Relaxed point defects in Zn2Mo3O8 (P63mc)

Each is one defect in a periodic cell, named by the atoms that it adds and removes. Nearby atoms may have rearranged, and its site needn't be the most stable one. Unless it was free, the lattice is the bulk crystal's, which may come from another functional.

Mn in place of one Mo atom (MnMo17O48Zn12, charge +1, atomic moments summing to 2 μB), loosely relaxed in r2SCAN:
78
Lattice="0 0 9.9285 8.6424 4.9897 0 0 9.9794 0" pbc="T T T"
Zn 5.753 3.333 0.03
Zn 2.871 8.321 0.022
O 2.875 4.992 0.553
O 8.641 4.993 0.551
O 5.75 9.986 0.556
O 1.527 2.446 0.83
O 4.209 2.439 0.831
O 5.756 5.116 0.822
O 1.329 7.429 0.822
O 4.426 7.43 0.814
O 7.088 7.429 0.808
O 2.874 10.103 0.836
O 8.632 10.109 0.802
O 7.305 12.409 0.807
Mo 1.248 0.73 1.97
Mo 2.873 3.545 1.971
Mo 1.617 5.722 1.965
Mo 4.134 5.719 1.964
Mo 7.383 5.72 1.964
Mo 5.755 8.528 1.969
Mo 4.496 10.71 1.976
Mo 7.016 10.711 1.968
Mo 8.642 13.522 1.966
O 2.873 1.668 3.028
O 5.76 6.657 3.025
O 8.636 11.643 3.027
O 1.434 4.17 3.131
O 4.312 4.164 3.134
O 7.198 4.163 3.123
O 2.876 6.657 3.125
O 8.63 6.654 3.134
O 7.203 9.149 3.119
O 1.432 9.153 3.136
O 4.327 9.154 3.147
O 5.759 11.639 3.141
Zn 0.001 3.33 4.273
Zn 5.767 3.343 4.267
Zn 2.871 8.307 4.278
Zn 2.864 1.656 4.957
Zn 5.751 6.659 4.962
Zn 8.623 11.623 4.973
O 2.891 4.991 5.526
O 0.012 9.976 5.527
O 5.939 9.92 5.67
O 1.35 2.543 5.806
O 0.008 4.836 5.813
O 5.752 4.872 5.796
O 1.535 7.541 5.796
O 7.316 7.549 5.809
O 4.215 7.558 5.798
O 2.921 9.857 5.821
O 4.446 12.484 5.815
O 7.086 12.546 5.785
Mo 0.007 1.447 6.939
Mo 1.625 4.264 6.933
Mo 4.142 4.277 6.948
Mo 2.88 6.449 6.931
Mn 7.21 9.104 6.869
Mo 1.262 9.244 6.941
Mo 7.386 14.236 6.927
Mo 4.504 9.258 6.971
Mo 5.733 11.461 6.952
O 7.149 10.79 7.918
O 2.918 8.333 7.992
O 5.791 8.333 7.964
O 8.617 8.334 7.959
O 5.765 13.264 7.993
O 2.884 3.33 8.095
O 1.434 5.825 8.088
O 4.319 5.828 8.098
O 7.2 5.816 8.086
O 1.437 10.8 8.103
O 4.288 10.819 8.101
O 8.639 13.294 8.087
Zn 5.771 6.672 9.245
Zn 8.626 11.625 9.241
Zn 2.862 1.673 9.28
Zn 8.63 8.323 9.923

Mn in place of one Mo atom (MnMo17O48Zn12, charge -1, atomic moments summing to 1.9 μB), loosely relaxed in r2SCAN:
78
Lattice="0 0 9.9285 8.6424 4.9897 0 0 9.9794 0" pbc="T T T"
O 2.875 4.991 0.553
O 8.637 4.994 0.555
O 5.751 9.984 0.565
O 1.525 2.446 0.834
O 4.215 2.444 0.838
O 5.754 5.114 0.821
O 1.326 7.426 0.819
O 4.419 7.433 0.821
O 7.095 7.429 0.822
O 2.872 10.094 0.84
O 8.635 10.098 0.823
O 7.295 12.415 0.821
Mo 1.25 0.734 1.97
Mo 2.869 3.544 1.971
Mo 1.615 5.719 1.965
Mo 4.136 5.719 1.963
Mo 7.375 5.719 1.966
Mo 5.754 8.528 1.971
Mo 4.494 10.709 1.976
Mo 7.016 10.71 1.969
Mo 8.636 13.517 1.965
O 2.871 1.669 3.026
O 5.757 6.655 3.024
O 8.639 11.643 3.023
O 1.429 4.166 3.133
O 4.314 4.163 3.129
O 7.191 4.158 3.122
O 2.874 6.661 3.12
O 8.63 6.656 3.132
O 1.432 9.15 3.128
O 7.202 9.147 3.12
O 4.322 9.153 3.14
O 5.757 11.639 3.137
Zn 5.76 3.325 4.307
Zn 2.879 8.318 4.308
Zn 8.625 8.323 4.323
Zn 5.781 6.673 4.983
Zn 2.881 11.641 4.979
Zn 8.634 11.616 4.982
O 0.001 0.001 5.515
O 2.88 4.989 5.515
O 5.895 9.903 5.597
O 1.354 2.543 5.809
O 4.423 2.555 5.792
O 0.012 4.851 5.805
O 5.764 4.88 5.794
O 1.537 7.537 5.792
O 4.22 7.533 5.775
O 7.329 7.544 5.806
O 2.882 9.861 5.793
O 7.108 12.536 5.771
Mo 1.613 4.272 6.933
Mo 4.133 4.253 6.932
Mo 2.897 6.445 6.925
Mo 8.632 6.443 6.937
Mn 7.138 9.185 6.885
Mo 1.265 9.264 6.932
Mo 4.543 9.28 6.945
Mo 5.758 11.384 6.946
Mo 7.387 14.228 6.922
O 0.007 3.322 7.963
O 2.898 8.323 7.978
O 5.819 8.363 8.036
O 7.189 10.739 8.038
O 5.763 13.287 7.977
O 1.427 0.831 8.113
O 2.875 3.339 8.11
O 1.454 5.83 8.102
O 4.327 5.817 8.095
O 7.2 5.804 8.101
O 0.005 8.314 8.094
O 4.313 10.812 8.147
Zn 5.773 6.716 9.202
Zn 2.883 11.642 9.245
Zn 8.592 11.603 9.2
Zn 5.754 3.333 9.911
Zn 2.871 8.319 9.911
Zn 8.625 8.325 9.886

Mn in place of one Mo atom (MnMo17O48Zn12, atomic moments summing to 1 μB), loosely relaxed in r2SCAN:
78
Lattice="0 0 9.9285 8.6424 4.9897 0 0 9.9794 0" pbc="T T T"
O 5.751 9.985 0.549
O 2.874 4.991 0.556
O 8.638 4.995 0.555
O 1.527 2.445 0.83
O 4.211 2.438 0.825
O 5.755 5.11 0.826
O 1.332 7.43 0.825
O 4.422 7.429 0.817
O 7.093 7.43 0.817
O 2.876 10.101 0.826
O 8.635 10.101 0.817
O 7.301 12.415 0.817
Mo 1.25 0.736 1.969
Mo 2.868 3.541 1.971
Mo 1.616 5.717 1.968
Mo 4.135 5.717 1.967
Mo 7.379 5.721 1.968
Mo 5.755 8.532 1.965
Mo 4.499 10.707 1.971
Mo 7.014 10.709 1.964
Mo 8.639 13.522 1.968
O 2.876 1.666 3.029
O 5.758 6.658 3.024
O 8.636 11.643 3.023
O 1.43 4.164 3.135
O 4.313 4.159 3.13
O 7.195 4.161 3.127
O 2.875 6.657 3.126
O 8.631 6.658 3.134
O 7.198 9.15 3.122
O 1.435 9.154 3.131
O 4.321 9.153 3.138
O 5.757 11.639 3.136
Zn 5.758 3.331 4.292
Zn 2.874 8.314 4.292
Zn 8.623 8.326 4.314
Zn 0 6.628 4.972
Zn 5.783 6.663 4.973
Zn 2.885 11.638 4.978
O 0.002 0.009 5.519
O 2.874 4.982 5.518
O 5.864 9.92 5.606
O 1.349 2.546 5.807
O 5.762 4.873 5.796
O 1.542 7.54 5.796
O 4.224 7.538 5.783
O 7.308 7.564 5.824
O 2.906 9.849 5.809
O 8.626 9.847 5.821
O 4.445 12.515 5.809
O 7.106 12.53 5.781
Mo 1.602 4.268 6.931
Mo 4.128 4.253 6.935
Mo 2.882 6.434 6.93
Mo 8.627 6.454 6.935
Mo 4.547 9.216 6.949
Mn 7.111 9.2 6.902
Mo 1.263 9.266 6.935
Mo 7.387 14.243 6.927
Mo 5.813 11.412 6.951
O 2.909 8.322 7.979
O 5.792 8.342 8.025
O 8.607 8.335 7.955
O 7.195 10.771 8.025
O 5.768 13.277 7.98
O 1.435 0.836 8.101
O 2.873 3.327 8.099
O 1.446 5.824 8.103
O 4.325 5.817 8.09
O 7.2 5.812 8.104
O 0.004 8.314 8.087
O 4.326 10.806 8.055
Zn 5.769 6.674 9.236
Zn 2.885 11.641 9.247
Zn 8.629 11.627 9.236
Zn 5.755 3.332 9.925
Zn 2.872 8.318 9.924
Zn 8.63 8.323 9.896

Al in place of one Mo atom (AlMo17O48Zn12, charge -1), loosely relaxed in r2SCAN:
78
Lattice="0 0 9.9285 8.6424 4.9897 0 0 9.9794 0" pbc="T T T"
Zn 5.745 3.352 0.009
Zn 2.849 8.317 0.009
O 8.636 4.987 0.548
O 2.878 4.994 0.551
O 5.75 9.985 0.552
O 1.526 2.445 0.825
O 5.752 5.123 0.835
O 1.318 7.425 0.835
O 4.42 7.44 0.813
O 7.085 7.432 0.797
O 8.628 10.104 0.798
O 7.29 12.41 0.814
O 4.216 2.448 0.852
O 2.867 10.091 0.855
Mo 1.242 0.72 1.971
Mo 2.876 3.551 1.974
Mo 1.614 5.724 1.961
Mo 4.137 5.726 1.961
Mo 7.373 5.716 1.96
Mo 5.752 8.535 1.966
Mo 4.497 10.707 1.969
Mo 7.009 10.709 1.965
Mo 8.631 13.517 1.962
O 2.87 1.667 3.015
O 5.757 6.664 3.027
O 8.629 11.641 3.027
O 1.427 4.163 3.122
O 4.313 4.171 3.136
O 7.183 4.16 3.121
O 2.869 6.666 3.119
O 8.63 6.66 3.121
O 1.425 9.147 3.138
O 7.204 9.146 3.114
O 4.325 9.154 3.143
O 5.756 11.634 3.142
Zn 5.764 3.327 4.312
Zn 2.88 8.31 4.313
Zn 8.638 8.316 4.308
Zn 5.774 6.723 5.006
Zn 2.89 11.636 4.955
Zn 8.588 11.597 5.006
O 2.913 5.002 5.511
O 0.007 9.947 5.511
O 1.388 2.524 5.82
O 4.415 2.557 5.789
O 0.067 4.819 5.784
O 5.764 4.905 5.801
O 1.516 7.526 5.798
O 7.383 7.513 5.785
O 4.189 7.56 5.781
O 5.99 9.847 5.765
O 2.876 9.866 5.794
O 7.069 12.551 5.778
Mo 0.016 1.421 6.922
Mo 1.655 4.265 6.918
Mo 4.159 4.287 6.937
Mo 2.904 6.454 6.926
Al 7.304 9.089 6.871
Mo 1.248 9.224 6.937
Mo 7.384 14.215 6.923
Mo 4.478 9.35 7.006
Mo 5.664 11.406 7.007
O 0.026 3.312 7.946
O 5.853 8.387 7.896
O 7.187 10.701 7.894
O 5.752 3.33 8.008
O 2.873 8.322 8.008
O 2.901 3.352 8.111
O 1.452 5.817 8.085
O 4.333 5.847 8.107
O 7.21 5.811 8.084
O 1.427 10.78 8.116
O 8.625 13.28 8.104
O 4.264 10.843 8.236
Zn 5.783 6.794 9.148
Zn 8.531 11.555 9.151
Zn 2.814 1.703 9.27
Zn 8.63 8.322 9.884

Al in place of one Mo atom (AlMo17O48Zn12, charge +1), loosely relaxed in r2SCAN:
78
Lattice="0 0 9.9285 8.6424 4.9897 0 0 9.9794 0" pbc="T T T"
Zn 5.754 3.333 0.039
Zn 2.871 8.32 0.037
O 0.004 0.002 0.554
O 2.882 4.986 0.555
O 5.754 9.984 0.55
O 1.532 2.443 0.825
O 4.215 2.436 0.84
O 5.76 5.113 0.827
O 1.332 7.424 0.824
O 4.434 7.427 0.803
O 7.088 7.429 0.796
O 2.879 10.102 0.838
O 8.634 10.105 0.795
O 7.308 12.407 0.806
Mo 1.254 0.728 1.972
Mo 2.877 3.542 1.973
Mo 1.618 5.713 1.966
Mo 4.141 5.716 1.966
Mo 7.385 5.722 1.965
Mo 0.001 8.529 1.966
Mo 5.757 8.53 1.967
Mo 4.504 10.705 1.974
Mo 7.017 10.707 1.965
O 5.761 6.659 3.025
O 2.883 11.642 3.031
O 8.637 11.641 3.023
O 1.433 4.16 3.128
O 4.316 4.162 3.138
O 7.2 4.163 3.122
O 2.876 6.652 3.12
O 8.638 6.657 3.129
O 4.329 9.149 3.146
O 7.203 9.147 3.119
O 1.435 9.15 3.137
O 5.765 11.634 3.145
Zn 5.777 3.344 4.268
Zn 2.872 8.293 4.271
Zn 8.638 8.318 4.283
Zn 2.873 1.664 4.952
Zn 5.773 6.686 4.975
Zn 8.618 11.613 4.975
O 2.897 4.988 5.52
O 0.007 9.968 5.521
O 1.375 2.53 5.818
O 0.022 4.839 5.793
O 5.748 4.88 5.799
O 1.528 7.55 5.797
O 7.335 7.541 5.803
O 4.191 7.551 5.788
O 2.931 9.856 5.828
O 5.864 9.919 5.781
O 4.453 12.482 5.826
O 7.079 12.553 5.785
Al 7.31 9.087 6.836
Mo 0.003 1.44 6.928
Mo 1.634 4.262 6.924
Mo 4.145 4.293 6.947
Mo 7.381 4.261 6.924
Mo 2.878 6.443 6.925
Mo 1.233 9.232 6.946
Mo 4.441 9.245 6.988
Mo 5.738 11.494 6.992
O 8.608 8.334 7.95
O 5.751 8.399 7.901
O 7.128 10.766 7.893
O 2.899 8.322 8.002
O 5.768 13.284 8.004
O 2.891 3.339 8.097
O 1.429 5.821 8.08
O 4.323 5.845 8.098
O 7.194 5.827 8.084
O 1.434 10.793 8.1
O 4.278 10.835 8.124
O 8.622 13.288 8.098
Zn 5.776 6.682 9.242
Zn 8.627 11.614 9.243
Zn 2.833 1.69 9.279
Zn 8.638 8.318 9.904

Al in place of one Mo atom (AlMo17O48Zn12, atomic moments summing to 0.9 μB), loosely relaxed in r2SCAN:
78
Lattice="0 0 9.9285 8.6424 4.9897 0 0 9.9794 0" pbc="T T T"
Zn 5.753 3.344 0.023
Zn 2.86 8.313 0.023
O 2.884 4.987 0.545
O 0.002 9.975 0.547
O 5.754 9.983 0.551
O 1.533 2.441 0.825
O 4.218 2.44 0.844
O 5.759 5.116 0.833
O 1.327 7.42 0.831
O 4.431 7.431 0.806
O 7.088 7.428 0.793
O 2.876 10.093 0.846
O 8.634 10.103 0.794
O 7.302 12.404 0.808
Mo 2.88 3.549 1.971
Mo 1.624 5.715 1.96
Mo 4.139 5.715 1.959
Mo 7.383 5.713 1.96
Mo 5.757 8.53 1.965
Mo 1.248 10.699 1.97
Mo 4.503 10.704 1.97
Mo 7.016 10.706 1.965
Mo 8.641 13.516 1.962
O 2.878 1.664 3.02
O 5.761 6.658 3.024
O 8.638 11.637 3.024
O 1.431 4.159 3.124
O 4.317 4.163 3.138
O 7.195 4.158 3.122
O 2.876 6.656 3.119
O 8.635 6.657 3.123
O 1.432 9.146 3.138
O 4.33 9.149 3.143
O 7.206 9.143 3.115
O 5.764 11.632 3.143
Zn 5.772 3.333 4.289
Zn 2.878 8.299 4.289
Zn 8.641 8.314 4.296
Zn 5.779 6.702 4.989
Zn 2.884 11.639 4.951
Zn 8.607 11.6 4.989
O 2.911 4.993 5.517
O 0.012 9.952 5.518
O 1.385 2.525 5.817
O 0.047 4.826 5.794
O 5.761 4.891 5.8
O 1.526 7.533 5.797
O 7.365 7.524 5.794
O 4.195 7.554 5.784
O 2.909 9.86 5.807
O 5.94 9.876 5.781
O 4.438 12.507 5.806
O 7.077 12.547 5.782
Mo 0.016 1.428 6.925
Mo 1.648 4.26 6.921
Mo 4.159 4.289 6.944
Mo 2.897 6.447 6.927
Al 7.309 9.082 6.855
Mo 1.246 9.221 6.943
Mo 7.386 14.224 6.925
Mo 4.459 9.293 6.994
Mo 5.706 11.449 6.996
O 0 3.327 7.948
O 5.809 8.394 7.897
O 7.158 10.734 7.897
O 2.891 8.319 8.007
O 5.764 13.293 8.007
O 2.902 3.342 8.102
O 1.447 5.816 8.082
O 4.335 5.844 8.102
O 7.209 5.816 8.083
O 1.436 10.783 8.106
O 8.628 13.279 8.1
O 4.274 10.836 8.177
Zn 5.789 6.757 9.183
Zn 8.569 11.568 9.186
Zn 2.827 1.695 9.275
Zn 8.639 8.317 9.897

Fe in place of one Mo atom (FeMo17O48Zn12, charge -2, atomic moments summing to 3.9 μB), loosely relaxed in r2SCAN:
78
Lattice="0 0 9.9285 8.6424 4.9897 0 0 9.9794 0" pbc="T T T"
O 8.64 4.996 0.549
O 5.753 9.984 0.545
O 2.875 4.987 0.551
O 1.535 2.44 0.831
O 4.216 2.447 0.827
O 5.749 5.107 0.823
O 1.328 7.431 0.818
O 4.412 7.427 0.825
O 7.098 7.439 0.817
O 2.87 10.093 0.825
O 8.631 10.089 0.817
O 7.296 12.424 0.828
Mo 1.25 0.729 1.97
Mo 2.875 3.541 1.972
Mo 1.614 5.711 1.961
Mo 4.131 5.716 1.966
Mo 7.382 5.724 1.96
Mo 5.757 8.535 1.966
Mo 4.499 10.705 1.963
Mo 7.011 10.705 1.964
Mo 8.636 13.525 1.968
O 2.88 1.663 3.025
O 5.756 6.655 3.017
O 8.638 11.645 3.016
O 0.009 1.671 3.139
O 1.437 4.147 3.137
O 4.317 4.161 3.135
O 7.201 4.158 3.14
O 2.878 6.654 3.135
O 1.435 9.148 3.133
O 7.194 9.154 3.133
O 5.766 11.639 3.147
O 4.327 9.144 3.151
Zn 2.887 8.313 4.298
Zn 8.618 8.327 4.334
Zn 5.767 13.299 4.297
Zn 5.793 6.673 4.973
Zn 2.909 11.625 4.972
Zn 8.64 11.606 4.973
O 2.898 4.992 5.509
O 0.007 9.964 5.511
O 5.752 9.985 5.576
O 1.393 2.52 5.815
O 4.436 2.561 5.797
O 0.092 4.853 5.755
O 5.765 4.88 5.793
O 1.538 7.537 5.789
O 4.221 7.533 5.777
O 7.365 7.474 5.758
O 2.881 9.848 5.8
O 7.109 12.535 5.775
Mo 1.614 4.265 6.913
Mo 4.138 4.266 6.934
Mo 2.887 6.437 6.924
Mo 8.639 6.446 6.918
Fe 7.062 9.227 6.922
Mo 1.256 9.251 6.935
Mo 7.389 14.239 6.922
Mo 4.522 9.248 6.966
Mo 5.774 11.418 6.968
O 0.076 3.283 7.975
O 5.76 3.334 7.987
O 2.874 8.312 7.986
O 2.891 3.334 8.099
O 1.444 5.819 8.094
O 4.317 5.815 8.104
O 7.204 5.819 8.094
O 0 8.322 8.104
O 5.693 8.317 8.077
O 1.437 10.799 8.104
O 4.291 10.828 8.098
O 7.168 10.868 8.077
Zn 2.864 1.672 9.243
Zn 5.766 6.683 9.228
Zn 8.622 11.623 9.228
Zn 5.757 3.33 9.921
Zn 2.873 8.317 9.921
Zn 8.638 8.317 9.88

Fe in place of one Mo atom (FeMo17O48Zn12, atomic moments summing to 3.9 μB), loosely relaxed in r2SCAN:
78
Lattice="0 0 9.9285 8.6424 4.9897 0 0 9.9794 0" pbc="T T T"
Zn 5.755 3.332 0.014
Zn 2.876 8.32 0.012
O 5.757 9.985 0.545
O 2.879 4.989 0.559
O 0.007 9.981 0.558
O 1.538 2.441 0.837
O 4.215 2.435 0.828
O 5.761 5.113 0.823
O 1.338 7.428 0.83
O 4.42 7.43 0.83
O 7.096 7.429 0.814
O 2.884 10.102 0.833
O 8.637 10.104 0.807
O 7.306 12.415 0.813
Mo 2.881 3.538 1.975
Mo 1.62 5.716 1.97
Mo 4.138 5.72 1.967
Mo 7.389 5.722 1.967
Mo 0.002 8.527 1.971
Mo 5.76 8.532 1.962
Mo 1.263 10.706 1.973
Mo 4.505 10.706 1.969
Mo 7.018 10.707 1.964
O 5.759 6.658 3.009
O 2.889 11.641 3.034
O 8.637 11.642 3.022
O 0.004 1.666 3.125
O 1.438 4.157 3.126
O 4.322 4.162 3.133
O 7.2 4.164 3.125
O 2.879 6.653 3.131
O 1.44 9.148 3.136
O 4.331 9.153 3.141
O 7.202 9.151 3.122
O 5.764 11.643 3.131
Zn 0 3.33 4.302
Zn 5.769 3.333 4.287
Zn 2.88 8.313 4.296
Zn 5.754 6.647 4.948
Zn 2.898 11.621 4.977
Zn 8.63 11.599 4.979
O 2.892 5.005 5.517
O 0.02 9.96 5.518
O 5.776 10.053 5.639
O 7.344 7.453 5.725
O 1.38 2.52 5.812
O 0.076 4.837 5.761
O 5.754 4.877 5.793
O 1.536 7.54 5.791
O 4.226 7.56 5.794
O 2.904 9.842 5.824
O 4.439 12.535 5.824
O 7.092 12.548 5.773
Mo 0.021 1.444 6.921
Mo 1.611 4.274 6.917
Mo 4.134 4.291 6.945
Mo 7.385 4.264 6.922
Mo 2.873 6.45 6.931
Fe 7.134 9.022 6.86
Mo 1.259 9.237 6.941
Mo 4.515 9.236 6.996
Mo 5.758 11.472 6.974
O 0.049 3.301 7.982
O 5.748 3.332 7.992
O 2.893 8.326 7.998
O 7.119 10.913 7.977
O 2.883 3.341 8.092
O 1.428 5.825 8.092
O 4.309 5.832 8.108
O 7.205 5.826 8.078
O 5.682 8.305 8.059
O 1.437 10.785 8.11
O 4.262 10.842 8.064
O 8.63 13.3 8.093
Zn 5.769 6.649 9.248
Zn 8.635 11.633 9.243
Zn 2.835 1.696 9.253
Zn -0.001 3.327 9.906

Fe in place of one Mo atom (FeMo17O48Zn12, charge +2, atomic moments summing to 1.9 μB), loosely relaxed in r2SCAN:
78
Lattice="0 0 9.9285 8.6424 4.9897 0 0 9.9794 0" pbc="T T T"
Zn 5.757 3.331 0.018
Zn 2.896 8.328 0.002
O 2.87 4.981 0.56
O 5.744 9.982 0.556
O 8.572 14.926 0.578
O 1.511 2.43 0.844
O 4.203 2.433 0.829
O 5.752 5.114 0.835
O 4.44 7.428 0.812
O 7.111 7.417 0.82
O 1.339 7.45 0.833
O 2.862 10.106 0.841
O 8.639 10.112 0.812
O 7.312 12.404 0.821
Mo 1.264 0.748 1.982
Mo 2.879 3.539 1.978
Mo 1.616 5.695 1.975
Mo 4.133 5.704 1.967
Mo 7.361 5.785 1.954
Mo 0.043 8.483 1.954
Mo 5.736 8.541 1.977
Mo 4.499 10.71 1.979
Mo 7.006 10.708 1.966
O 2.863 1.66 3.039
O 7.2 4.161 3.023
O 5.771 6.653 3.028
O 8.636 11.654 3.027
O 1.435 4.16 3.142
O 4.317 4.158 3.138
O 2.875 6.656 3.112
O 8.629 6.659 3.136
O 1.444 9.146 3.118
O 7.2 9.147 3.115
O 4.316 9.155 3.148
O 5.76 11.648 3.137
Zn 5.771 3.344 4.279
Zn 2.875 8.302 4.294
Zn 8.638 8.323 4.299
Zn 5.777 6.666 4.986
Zn 2.881 11.64 4.992
Zn 8.639 11.625 4.987
O 0.008 0.01 5.527
O 2.878 4.977 5.526
O 5.831 9.942 5.624
O 1.343 2.549 5.803
O 5.768 4.867 5.783
O 1.545 7.543 5.793
O 4.221 7.542 5.786
O 7.316 7.58 5.833
O 2.925 9.843 5.83
O 8.614 9.835 5.829
O 4.459 12.498 5.827
O 7.099 12.541 5.776
Mo 1.61 4.26 6.938
Mo 4.136 4.26 6.939
Mo 7.389 4.269 6.931
Mo 2.878 6.432 6.93
Mo 8.635 6.454 6.942
Fe 7.16 9.172 6.864
Mo 1.255 9.256 6.941
Mo 4.529 9.212 6.952
Mo 5.806 11.439 6.952
O 8.592 8.345 7.945
O 2.922 8.33 7.979
O 5.755 8.345 7.987
O 4.315 10.814 8.045
O 7.173 10.805 7.98
O 5.775 13.266 7.984
O 1.435 0.828 8.106
O 2.88 3.329 8.097
O 1.44 5.825 8.096
O 4.324 5.821 8.087
O 7.195 5.821 8.099
O 8.641 13.298 8.09
Zn 5.757 6.654 9.235
Zn 2.885 11.644 9.25
Zn 8.637 11.626 9.233
Zn 8.641 8.342 9.89

Fe in place of one Mo atom (FeMo17O48Zn12, charge +4, atomic moments summing to 3.8 μB), loosely relaxed in r2SCAN:
78
Lattice="0 0 9.9285 8.6424 4.9897 0 0 9.9794 0" pbc="T T T"
Zn 2.9 8.323 0.02
Zn 5.761 13.287 0.027
O 8.572 4.95 0.58
O 2.886 5.069 0.582
O 5.738 9.998 0.565
O 4.189 2.448 0.84
O 0.027 5.107 0.828
O 5.74 5.112 0.832
O 1.331 7.447 0.846
O 4.463 7.42 0.794
O 7.114 7.41 0.817
O 2.852 10.113 0.841
O 7.319 12.388 0.813
O 1.523 2.455 0.874
Mo 1.268 0.738 1.991
Mo 2.864 3.523 1.995
Mo 1.547 5.661 1.965
Mo 4.202 5.692 1.951
Mo 7.39 5.813 1.955
Mo 0.061 8.487 1.952
Mo 5.738 8.546 1.974
Mo 4.49 10.722 1.982
Mo 6.989 10.723 1.98
O 2.855 1.676 3.046
O 7.208 4.163 2.994
O 5.766 6.64 3.029
O 0.012 6.654 3.032
O 2.887 6.656 2.998
O 4.338 4.151 3.117
O 8.637 6.671 3.142
O 1.449 9.147 3.134
O 7.199 9.149 3.107
O 4.316 9.153 3.137
O 5.754 11.648 3.149
O 1.431 4.161 3.169
Zn 2.889 8.299 4.271
Zn 8.6 8.329 4.318
Zn 5.81 13.331 4.269
Zn 5.767 6.657 5.005
Zn 2.856 11.621 4.993
Zn 8.607 11.609 4.987
O 0.011 0.019 5.537
O 2.956 5.02 5.542
O 5.851 9.942 5.628
O 1.349 2.573 5.829
O 5.77 4.847 5.78
O 1.545 7.515 5.785
O 4.206 7.554 5.778
O 7.316 7.581 5.838
O 2.914 9.836 5.832
O 4.426 12.51 5.841
O 7.08 12.528 5.781
O 8.629 9.837 5.855
Mo 4.145 4.177 6.918
Mo 7.385 4.277 6.934
Mo 2.817 6.484 6.911
Mo 4.536 9.221 6.939
Fe 7.167 9.165 6.873
Mo 1.604 4.252 6.954
Mo 8.627 6.458 6.951
Mo 1.26 9.277 6.954
Mo 5.835 11.415 6.973
O 4.32 5.814 7.963
O 2.923 8.314 7.982
O 5.75 8.345 7.978
O 8.606 8.352 7.956
O 4.311 10.817 8.034
O 7.175 10.779 8.008
O 5.758 13.259 7.985
O 1.425 0.832 8.12
O 2.877 3.325 8.111
O 1.426 5.836 8.094
O 7.186 5.819 8.103
O 8.639 13.297 8.074
Zn 5.746 6.666 9.197
Zn 8.618 11.651 9.232
Zn 2.891 11.623 9.253
Zn 0 3.327 9.894

Fe in place of one Mo atom (FeMo17O48Zn12, charge -1, atomic moments summing to 3 μB), loosely relaxed in r2SCAN:
78
Lattice="0 0 9.9285 8.6424 4.9897 0 0 9.9794 0" pbc="T T T"
O 5.755 9.981 0.55
O 2.876 4.986 0.559
O 8.641 4.993 0.558
O 1.536 2.439 0.837
O 4.217 2.436 0.828
O 5.758 5.109 0.83
O 1.333 7.426 0.827
O 4.415 7.426 0.831
O 7.098 7.43 0.818
O 2.879 10.096 0.83
O 8.637 10.094 0.82
O 7.299 12.421 0.831
Mo 1.257 0.731 1.972
Mo 2.874 3.536 1.974
Mo 1.615 5.712 1.97
Mo 4.136 5.717 1.969
Mo 7.382 5.721 1.97
Mo 5.758 8.527 1.964
Mo 4.502 10.705 1.968
Mo 7.017 10.707 1.963
Mo 8.638 13.518 1.97
O 5.757 6.656 3.019
O 2.884 11.64 3.028
O 8.636 11.644 3.019
O 1.431 4.153 3.128
O 4.319 4.157 3.13
O 7.197 4.163 3.13
O 2.873 6.653 3.128
O 8.641 6.66 3.126
O 1.438 9.148 3.13
O 4.321 9.149 3.131
O 7.195 9.15 3.123
O 5.759 11.639 3.13
Zn 2.881 8.314 4.305
Zn 8.619 8.327 4.339
Zn 5.762 13.305 4.305
Zn 0.001 6.618 4.977
Zn 5.793 6.669 4.978
Zn 2.909 11.625 4.981
O 2.894 4.993 5.51
O 0.005 9.968 5.51
O 5.736 9.995 5.582
O 1.389 2.524 5.809
O 0.084 4.855 5.758
O 5.765 4.877 5.792
O 1.541 7.539 5.789
O 4.221 7.54 5.777
O 7.36 7.481 5.76
O 2.884 9.842 5.8
O 4.443 12.54 5.799
O 7.105 12.533 5.777
Mo 1.61 4.264 6.914
Mo 4.136 4.269 6.936
Mo 7.389 4.265 6.924
Mo 2.882 6.436 6.927
Mo 8.638 6.45 6.918
Fe 7.058 9.23 6.91
Mo 1.253 9.252 6.937
Mo 4.519 9.231 6.97
Mo 5.788 11.43 6.972
O 0.071 3.286 7.975
O 5.76 3.331 7.988
O 2.876 8.314 7.988
O 2.891 3.332 8.096
O 1.443 5.817 8.096
O 4.317 5.817 8.103
O 7.207 5.82 8.097
O 0 8.322 8.102
O 5.684 8.313 8.07
O 1.441 10.799 8.1
O 4.292 10.827 8.07
O 7.168 10.878 8.069
Zn 2.862 1.676 9.235
Zn 5.768 6.672 9.225
Zn 8.63 11.628 9.225
Zn 5.759 3.331 9.92
Zn 2.875 8.316 9.92
Zn 8.64 8.316 9.878
